Relaxed crystal structures

Rb2AgAsS4 (P-1), relaxed in r2SCAN+rVV10:
{"group": "P-1", "cell": {"a": 6.709, "b": 6.953, "c": 10.946, "alpha": 95.02, "beta": 108.76, "gamma": 111.06}, "sites": [["Rb", "2i", 0.0573, 0.0171, 0.3055], ["Rb", "2i", 0.3466, 0.7324, 0.102], ["Ag", "2i", 0.3023, 0.5982, 0.4161], ["As", "2i", 0.3627, 0.644, 0.7356], ["S", "2i", 0.0548, 0.564, 0.7847], ["S", "2i", 0.3298, 0.2244, 0.0859], ["S", "2i", 0.3308, 0.3544, 0.6188], ["S", "2i", 0.3764, 0.8769, 0.6141]]}

Rb2AgPS4 (P-1), relaxed in r2SCAN+rVV10:
{"group": "P-1", "cell": {"a": 6.606, "b": 6.849, "c": 10.89, "alpha": 95.07, "beta": 107.82, "gamma": 111.21}, "sites": [["Rb", "2i", 0.0594, 0.02, 0.3103], ["Rb", "2i", 0.3485, 0.7317, 0.1023], ["Ag", "2i", 0.2862, 0.5906, 0.4146], ["P", "2i", 0.366, 0.6439, 0.7338], ["S", "2i", 0.0728, 0.5607, 0.7841], ["S", "2i", 0.3444, 0.2316, 0.0989], ["S", "2i", 0.3406, 0.3685, 0.6234], ["S", "2i", 0.3729, 0.868, 0.6196]]}

Rb2AgTaS4 (Fddd), relaxed in r2SCAN+rVV10:
{"group": "Fddd", "origin": 2, "cell": {"a": 5.862, "b": 13.402, "c": 23.644}, "sites": [["Rb", "16g", 0.125, 0.125, 0.4484], ["Ag", "8b", 0.125, 0.125, 0.625], ["Ta", "8a", 0.125, 0.125, 0.125], ["S", "32h", 0.3437, 0.0228, 0.1807]]}

Cs2AgPS4 (P-1), relaxed in r2SCAN+rVV10:
{"group": "P-1", "cell": {"a": 6.682, "b": 7.072, "c": 11.22, "alpha": 94.51, "beta": 109.55, "gamma": 109.18}, "sites": [["Cs", "2i", 0.0524, 0.0126, 0.3116], ["Cs", "2i", 0.328, 0.7431, 0.0995], ["Ag", "2i", 0.2777, 0.5768, 0.4176], ["P", "2i", 0.3702, 0.6349, 0.7288], ["S", "2i", 0.0826, 0.5512, 0.7747], ["S", "2i", 0.3469, 0.2508, 0.1043], ["S", "2i", 0.3561, 0.3747, 0.6217], ["S", "2i", 0.3649, 0.85, 0.6159]]}

Cs2AgPS4 (Fddd), relaxed in r2SCAN+rVV10:
{"group": "Fddd", "origin": 2, "cell": {"a": 6.421, "b": 12.88, "c": 24.09}, "sites": [["Cs", "16g", 0.125, 0.125, 0.4458], ["P", "8b", 0.125, 0.125, 0.625], ["Ag", "8a", 0.125, 0.125, 0.125], ["S", "32h", 0.4345, 0.0355, 0.1745]]}

Cs2AgPS4 (P21/m), relaxed in r2SCAN+rVV10:
{"group": "P2_1/m", "cell": {"a": 6.906, "b": 6.961, "c": 10.184, "beta": 97.52}, "sites": [["Cs", "2e", 0.5323, 0.75, 0.1856], ["Cs", "2e", 0.2107, 0.75, 0.5354], ["Ag", "2a", 0, 0, 0], ["P", "2e", 0.2249, 0.25, 0.2725], ["S", "4f", 0.0581, 0.0024, 0.2325], ["S", "2e", 0.299, 0.25, 0.4713], ["S", "2e", 0.4527, 0.25, 0.1663]]}

Fr2AgTaS4 (Fddd), relaxed in r2SCAN+rVV10:
{"group": "Fddd", "origin": 2, "cell": {"a": 5.968, "b": 14.265, "c": 24.894}, "sites": [["Fr", "16g", 0.125, 0.125, 0.4458], ["Ta", "8b", 0.125, 0.125, 0.625], ["Ag", "8a", 0.125, 0.125, 0.125], ["S", "32h", 0.4091, 0.0307, 0.1785]]}

Cs2AgPS4 (I-4), relaxed in r2SCAN+rVV10:
{"group": "I-4", "cell": {"a": 7.39, "c": 8.412}, "sites": [["P", "2a", 0, 0, 0], ["Ag", "2c", 0, 0.5, 0.25], ["Cs", "2b", 0, 0, 0.5], ["Cs", "2d", 0, 0.5, 0.75], ["S", "8g", 0.1161, 0.2053, 0.1308]]}

Cs2AgTaS4 (P-1), relaxed in r2SCAN+rVV10:
{"group": "P-1", "cell": {"a": 6.778, "b": 7.366, "c": 11.307, "alpha": 94.16, "beta": 113.17, "gamma": 108.02}, "sites": [["Cs", "2i", 0.0483, 0.0008, 0.3064], ["Cs", "2i", 0.2992, 0.7508, 0.0934], ["Ag", "2i", 0.3026, 0.5799, 0.4504], ["Ta", "2i", 0.3605, 0.6283, 0.7313], ["S", "2i", 0.0412, 0.5407, 0.7698], ["S", "2i", 0.3237, 0.2484, 0.0723], ["S", "2i", 0.3553, 0.3528, 0.6177], ["S", "2i", 0.3553, 0.8676, 0.6135]]}

Ba2AgAlS4 (P-1), relaxed in r2SCAN+rVV10:
{"group": "P-1", "cell": {"a": 6.852, "b": 6.843, "c": 10.317, "alpha": 93.33, "beta": 111.2, "gamma": 112.42}, "sites": [["Ba", "2i", 0.0851, 0.026, 0.307], ["Ba", "2i", 0.3569, 0.7164, 0.1064], ["Ag", "2i", 0.3482, 0.608, 0.4349], ["Al", "2i", 0.3399, 0.6475, 0.7427], ["S", "2i", 0.0205, 0.55, 0.7892], ["S", "2i", 0.3245, 0.2025, 0.0553], ["S", "2i", 0.2965, 0.3413, 0.6192], ["S", "2i", 0.3769, 0.9011, 0.6175]]}
